Relaxed structures from a DFT study of these cases:
- Al on Mo's site in MoSi2 (I4/mmm)
- Al on Si's site in MoSi2 (I4/mmm)

They can include metastable forms and reference structures, such as a clean host or a free molecule. Learned potentials proposed many of the starting structures, and made any amorphous part.

A periodic cell (AlMo74Si150), relaxed in r2SCAN:
225
Lattice="-16.0086 0 0 0 16.0086 0 -8.0043 8.0043 -11.7282" pbc="T T T"
Si -19.201 9.617 -10.435
Si -16.009 9.609 -10.441
Si -12.816 9.617 -10.435
Si -22.353 9.664 -10.429
Si -9.664 9.664 -10.429
Si -22.4 12.816 -10.435
Si -19.199 12.818 -10.439
Si -16.009 12.811 -10.44
Si -12.818 12.818 -10.439
Si -9.617 12.816 -10.435
Si -22.409 16.009 -10.441
Si -19.206 16.009 -10.44
Si -16.009 16.009 -10.439
Si -12.811 16.009 -10.44
Si -9.609 16.009 -10.441
Si -22.4 19.201 -10.435
Si -19.199 19.199 -10.439
Si -16.009 19.206 -10.44
Si -12.818 19.199 -10.439
Si -9.617 19.201 -10.435
Si -22.353 22.353 -10.429
Si -19.201 22.4 -10.435
Si -16.009 22.409 -10.441
Si -12.816 22.4 -10.435
Si -9.664 22.353 -10.429
Si -20.802 8.004 -9.108
Si -17.608 8.004 -9.104
Si -14.409 8.004 -9.104
Si -11.215 8.004 -9.108
Si -8.004 8.004 -9.075
Si -20.798 11.219 -9.099
Si -17.605 11.209 -9.105
Si -14.412 11.209 -9.105
Si -11.219 11.219 -9.099
Si -8.004 11.215 -9.108
Si -20.808 14.412 -9.105
Si -17.607 14.41 -9.104
Si -14.41 14.41 -9.104
Si -11.209 14.412 -9.105
Si -8.004 14.409 -9.104
Si -20.808 17.605 -9.105
Si -17.607 17.607 -9.104
Si -14.41 17.607 -9.104
Si -11.209 17.605 -9.105
Si -8.004 17.608 -9.104
Si -20.798 20.798 -9.099
Si -17.605 20.808 -9.105
Si -14.412 20.808 -9.105
Si -11.219 20.798 -9.099
Si -8.004 20.802 -9.108
Mo -19.211 6.403 -7.819
Mo -16.009 6.403 -7.82
Mo -12.806 6.403 -7.819
Mo -9.605 6.404 -7.832
Mo -6.404 6.404 -7.832
Mo -19.211 9.606 -7.819
Mo -16.009 9.605 -7.82
Mo -12.806 9.606 -7.819
Mo -9.605 9.605 -7.832
Mo -6.404 9.605 -7.832
Mo -19.209 12.808 -7.818
Mo -16.009 12.808 -7.816
Mo -12.808 12.808 -7.818
Mo -9.606 12.806 -7.819
Mo -6.403 12.806 -7.819
Mo -19.209 16.009 -7.816
Mo -16.009 16.009 -7.81
Mo -12.808 16.009 -7.816
Mo -9.605 16.009 -7.82
Mo -6.403 16.009 -7.82
Mo -19.209 19.209 -7.818
Mo -16.009 19.209 -7.816
Mo -12.808 19.209 -7.818
Mo -9.606 19.211 -7.819
Mo -6.403 19.211 -7.819
Si -17.609 4.803 -6.531
Si -14.408 4.803 -6.531
Si -11.206 4.802 -6.529
Si -8.004 4.798 -6.53
Si -4.802 4.802 -6.529
Si -17.608 8.004 -6.53
Si -14.409 8.004 -6.53
Si -11.211 8.004 -6.53
Si -8.004 8.004 -6.528
Si -4.798 8.004 -6.53
Si -17.609 11.206 -6.531
Si -14.408 11.206 -6.531
Si -11.206 11.206 -6.529
Si -8.004 11.211 -6.53
Si -4.802 11.206 -6.529
Si -17.61 14.407 -6.528
Si -14.407 14.407 -6.528
Si -11.206 14.408 -6.531
Si -8.004 14.409 -6.53
Si -4.803 14.408 -6.531
Si -17.61 17.61 -6.528
Si -14.407 17.61 -6.528
Si -11.206 17.609 -6.531
Si -8.004 17.608 -6.53
Si -4.803 17.609 -6.531
Si -19.21 6.403 -5.197
Si -16.009 6.404 -5.198
Si -12.807 6.403 -5.197
Si -9.606 6.403 -5.2
Si -6.403 6.403 -5.2
Si -19.21 9.605 -5.197
Si -16.009 9.604 -5.198
Si -12.807 9.605 -5.197
Si -9.606 9.606 -5.2
Si -6.403 9.606 -5.2
Si -19.21 12.807 -5.2
Si -16.009 12.802 -5.198
Si -12.807 12.807 -5.2
Si -9.605 12.807 -5.197
Si -6.403 12.807 -5.197
Si -19.215 16.009 -5.198
Si -16.009 16.009 -5.2
Si -12.802 16.009 -5.198
Si -9.604 16.009 -5.198
Si -6.404 16.009 -5.198
Si -19.21 19.21 -5.2
Si -16.009 19.215 -5.198
Si -12.807 19.21 -5.2
Si -9.605 19.21 -5.197
Si -6.403 19.21 -5.197
Mo -17.61 4.802 -3.91
Mo -14.407 4.802 -3.91
Mo -11.205 4.804 -3.91
Mo -8.004 4.804 -3.912
Mo -4.804 4.804 -3.91
Mo -17.61 8.004 -3.909
Mo -14.408 8.004 -3.909
Mo -11.205 8.004 -3.912
Mo -8.004 8.004 -3.918
Mo -4.804 8.004 -3.912
Mo -17.61 11.206 -3.91
Mo -14.407 11.206 -3.91
Mo -11.205 11.205 -3.91
Mo -8.004 11.205 -3.912
Mo -4.804 11.205 -3.91
Mo -17.609 14.408 -3.896
Mo -14.408 14.408 -3.896
Mo -11.206 14.407 -3.91
Mo -8.004 14.408 -3.909
Mo -4.802 14.407 -3.91
Mo -17.609 17.609 -3.896
Mo -14.408 17.609 -3.896
Mo -11.206 17.61 -3.91
Mo -8.004 17.61 -3.909
Mo -4.802 17.61 -3.91
Si -16.009 16.009 -2.653
Si -16.009 3.211 -2.62
Si -12.794 3.215 -2.629
Si -9.601 3.205 -2.623
Si -6.408 3.205 -2.623
Si -3.215 3.215 -2.629
Si -16.009 6.405 -2.624
Si -12.804 6.408 -2.623
Si -9.603 6.406 -2.624
Si -6.406 6.406 -2.624
Si -3.205 6.408 -2.623
Si -16.009 9.604 -2.624
Si -12.804 9.601 -2.623
Si -9.603 9.603 -2.624
Si -6.406 9.603 -2.624
Si -3.205 9.601 -2.623
Si -16.009 12.798 -2.62
Si -12.794 12.794 -2.629
Si -9.601 12.804 -2.623
Si -6.408 12.804 -2.623
Si -3.215 12.794 -2.629
Si -12.798 16.009 -2.62
Si -9.604 16.009 -2.624
Si -6.405 16.009 -2.624
Si -3.211 16.009 -2.62
Si -11.197 1.613 -1.294
Si -8.004 1.604 -1.288
Si -4.812 1.613 -1.294
Si -14.348 1.66 -1.3
Si -1.66 1.66 -1.3
Si -14.396 4.812 -1.294
Si -11.195 4.814 -1.289
Si -8.004 4.806 -1.288
Si -4.814 4.814 -1.289
Si -1.613 4.812 -1.294
Si -14.404 8.004 -1.288
Si -11.202 8.004 -1.288
Si -8.004 8.004 -1.289
Si -4.806 8.004 -1.288
Si -1.604 8.004 -1.288
Si -14.396 11.197 -1.294
Si -11.195 11.195 -1.289
Si -8.004 11.202 -1.288
Si -4.814 11.195 -1.289
Si -1.613 11.197 -1.294
Si -14.348 14.348 -1.3
Si -1.66 14.348 -1.3
Si -11.197 14.396 -1.294
Si -8.004 14.404 -1.288
Si -4.812 14.396 -1.294
Mo -12.833 0 0
Mo -9.624 0 0
Mo -6.385 0 0
Mo -3.176 0 0
Al 0 0 0
Mo -12.797 3.212 0
Mo -9.604 3.203 0
Mo -6.404 3.203 0
Mo -3.212 3.212 0
Mo 0 3.176 0
Mo -12.806 6.404 0
Mo -9.603 6.405 0
Mo -6.405 6.405 0
Mo -3.203 6.404 0
Mo 0 6.385 0
Mo -12.806 9.604 0
Mo -9.603 9.603 0
Mo -6.405 9.603 0
Mo -3.203 9.604 0
Mo 0 9.624 0
Mo -12.797 12.797 0
Mo -9.604 12.806 0
Mo -6.404 12.806 0
Mo -3.212 12.797 0
Mo 0 12.833 0

A periodic cell (AlMo75Si149), relaxed in r2SCAN:
225
Lattice="-16.0086 0 0 0 16.0086 0 -8.0043 8.0043 -11.7282" pbc="T T T"
Mo -23.988 8.03 -11.703
Mo -11.231 8.03 -11.703
Mo -23.988 20.786 -11.703
Mo -11.231 20.786 -11.703
Si -9.605 22.412 -10.463
Si -22.414 9.603 -10.438
Si -19.212 9.604 -10.44
Si -16.007 9.604 -10.44
Si -12.805 9.603 -10.438
Si -9.605 9.606 -10.435
Si -22.413 12.806 -10.44
Si -19.211 12.807 -10.441
Si -16.008 12.807 -10.441
Si -12.805 12.806 -10.44
Si -9.605 12.806 -10.44
Si -22.413 16.01 -10.44
Si -19.211 16.009 -10.441
Si -16.008 16.009 -10.441
Si -12.805 16.01 -10.44
Si -9.605 16.009 -10.44
Si -22.414 19.213 -10.438
Si -19.212 19.212 -10.44
Si -16.007 19.212 -10.44
Si -12.805 19.213 -10.438
Si -9.605 19.21 -10.435
Si -22.411 22.412 -10.435
Si -19.211 22.412 -10.44
Si -16.008 22.412 -10.44
Si -12.808 22.412 -10.435
Si -20.812 8.004 -9.106
Si -17.609 8.004 -9.107
Si -14.407 8.004 -9.106
Si -11.205 8.003 -9.106
Si -8.005 8.003 -9.106
Si -20.812 11.206 -9.108
Si -17.609 11.205 -9.108
Si -14.407 11.206 -9.108
Si -11.206 11.205 -9.106
Si -8.004 11.205 -9.106
Si -20.812 14.408 -9.108
Si -17.609 14.408 -9.108
Si -14.407 14.408 -9.108
Si -11.206 14.408 -9.107
Si -8.005 14.408 -9.107
Si -20.812 17.61 -9.108
Si -17.609 17.611 -9.108
Si -14.407 17.61 -9.108
Si -11.206 17.61 -9.106
Si -8.004 17.61 -9.106
Si -20.812 20.811 -9.106
Si -17.609 20.811 -9.107
Si -14.407 20.811 -9.106
Si -11.205 20.812 -9.106
Si -8.005 20.812 -9.106
Mo -19.21 6.403 -7.818
Mo -16.009 6.403 -7.818
Mo -12.809 6.403 -7.813
Mo -9.605 6.403 -7.822
Mo -6.401 6.403 -7.813
Mo -19.21 9.605 -7.819
Mo -16.009 9.605 -7.819
Mo -12.809 9.607 -7.816
Mo -9.605 9.607 -7.813
Mo -6.401 9.607 -7.816
Mo -19.212 12.805 -7.823
Mo -16.007 12.805 -7.823
Mo -12.806 12.807 -7.819
Mo -9.605 12.807 -7.818
Mo -6.404 12.807 -7.819
Mo -19.212 16.01 -7.823
Mo -16.007 16.01 -7.823
Mo -12.806 16.008 -7.819
Mo -9.605 16.008 -7.818
Mo -6.404 16.008 -7.819
Mo -19.21 19.211 -7.819
Mo -16.009 19.211 -7.819
Mo -12.809 19.208 -7.816
Mo -9.605 19.208 -7.813
Mo -6.401 19.208 -7.816
Si -17.609 4.802 -6.53
Si -14.408 4.802 -6.53
Si -11.206 4.802 -6.53
Si -8.004 4.802 -6.53
Si -4.802 4.802 -6.53
Si -17.609 8.004 -6.53
Si -14.408 8.004 -6.53
Si -11.206 8.005 -6.53
Si -8.004 8.005 -6.53
Si -4.802 8.004 -6.53
Si -17.609 11.206 -6.532
Si -14.408 11.206 -6.531
Si -11.206 11.206 -6.53
Si -8.004 11.206 -6.53
Si -4.803 11.206 -6.531
Si -17.609 14.408 -6.537
Si -14.407 14.408 -6.532
Si -11.206 14.408 -6.53
Si -8.004 14.408 -6.53
Si -4.803 14.408 -6.532
Si -17.609 17.61 -6.532
Si -14.408 17.61 -6.531
Si -11.206 17.609 -6.53
Si -8.004 17.609 -6.53
Si -4.803 17.61 -6.531
Si -19.21 6.403 -5.197
Si -16.009 6.403 -5.197
Si -12.808 6.403 -5.197
Si -9.605 6.403 -5.198
Si -6.403 6.403 -5.197
Si -19.21 9.605 -5.198
Si -16.009 9.605 -5.198
Si -12.807 9.605 -5.197
Si -9.605 9.606 -5.197
Si -6.403 9.605 -5.197
Si -19.211 12.806 -5.203
Si -16.008 12.806 -5.203
Si -12.806 12.807 -5.198
Si -9.605 12.807 -5.197
Si -6.404 12.807 -5.198
Si -19.211 16.009 -5.203
Si -16.008 16.009 -5.203
Si -12.806 16.008 -5.198
Si -9.605 16.008 -5.197
Si -6.404 16.008 -5.198
Si -19.21 19.211 -5.198
Si -16.009 19.211 -5.198
Si -12.807 19.21 -5.197
Si -9.605 19.209 -5.197
Si -6.403 19.21 -5.197
Mo -17.609 4.804 -3.909
Mo -14.408 4.802 -3.909
Mo -11.206 4.803 -3.909
Mo -8.004 4.803 -3.909
Mo -4.802 4.802 -3.909
Mo -17.609 8.003 -3.909
Mo -14.408 8.004 -3.909
Mo -11.206 8.004 -3.909
Mo -8.004 8.004 -3.909
Mo -4.802 8.004 -3.909
Mo -17.609 11.2 -3.915
Mo -14.408 11.206 -3.91
Mo -11.206 11.206 -3.909
Mo -8.004 11.206 -3.909
Mo -4.803 11.206 -3.91
Mo -17.609 14.408 -3.949
Mo -14.401 14.408 -3.915
Mo -11.204 14.408 -3.909
Mo -8.006 14.408 -3.909
Mo -4.809 14.408 -3.915
Mo -17.609 17.616 -3.915
Mo -14.408 17.61 -3.91
Mo -11.206 17.609 -3.909
Mo -8.004 17.609 -3.909
Mo -4.803 17.61 -3.91
Si -16.012 3.199 -2.619
Si -12.807 3.201 -2.621
Si -9.605 3.201 -2.621
Si -6.403 3.201 -2.621
Si -3.198 3.199 -2.619
Si -16.01 6.403 -2.62
Si -12.808 6.403 -2.621
Si -9.605 6.403 -2.621
Si -6.403 6.403 -2.621
Si -3.201 6.403 -2.62
Si -16.012 9.608 -2.619
Si -12.807 9.606 -2.621
Si -9.605 9.606 -2.621
Si -6.403 9.606 -2.621
Si -3.198 9.608 -2.619
Si -16.011 12.809 -2.628
Si -12.81 12.81 -2.619
Si -9.605 12.808 -2.62
Si -6.401 12.81 -2.619
Si -3.199 12.809 -2.628
Si -16.011 16.006 -2.628
Si -12.81 16.005 -2.619
Si -9.605 16.007 -2.62
Si -6.401 16.005 -2.619
Si -3.199 16.006 -2.628
Si -14.407 1.602 -1.288
Si -11.207 1.599 -1.288
Si -8.003 1.599 -1.288
Si -4.804 1.602 -1.288
Si -1.601 1.577 -1.284
Si -14.409 4.802 -1.288
Si -11.207 4.802 -1.288
Si -8.004 4.802 -1.288
Si -4.801 4.802 -1.288
Si -1.601 4.8 -1.287
Si -14.409 8.005 -1.288
Si -11.207 8.005 -1.288
Si -8.004 8.005 -1.288
Si -4.801 8.005 -1.288
Si -1.601 8.007 -1.287
Si -14.407 11.205 -1.288
Si -11.207 11.208 -1.288
Si -8.003 11.208 -1.288
Si -4.804 11.205 -1.288
Si -1.601 11.23 -1.284
Si -14.431 14.408 -1.284
Si -11.208 14.408 -1.287
Si -8.002 14.408 -1.287
Si -4.779 14.408 -1.284
Al -1.601 14.408 -1.311
Mo -12.802 -0.001 0
Mo -9.605 0 0
Mo -6.408 -0.001 0
Mo -12.806 3.203 0
Mo -9.605 3.201 0
Mo -6.404 3.203 0
Mo -3.201 3.206 0
Mo -0.001 3.206 0
Mo -12.807 6.403 0
Mo -9.605 6.403 -0.001
Mo -6.403 6.403 0
Mo -3.202 6.403 0
Mo 0 6.403 0
Mo -12.806 9.604 0
Mo -9.605 9.606 0
Mo -6.404 9.604 0
Mo -3.201 9.601 0
Mo -0.001 9.601 0
Mo -12.802 12.808 0
Mo -9.605 12.807 0
Mo -6.408 12.808 0
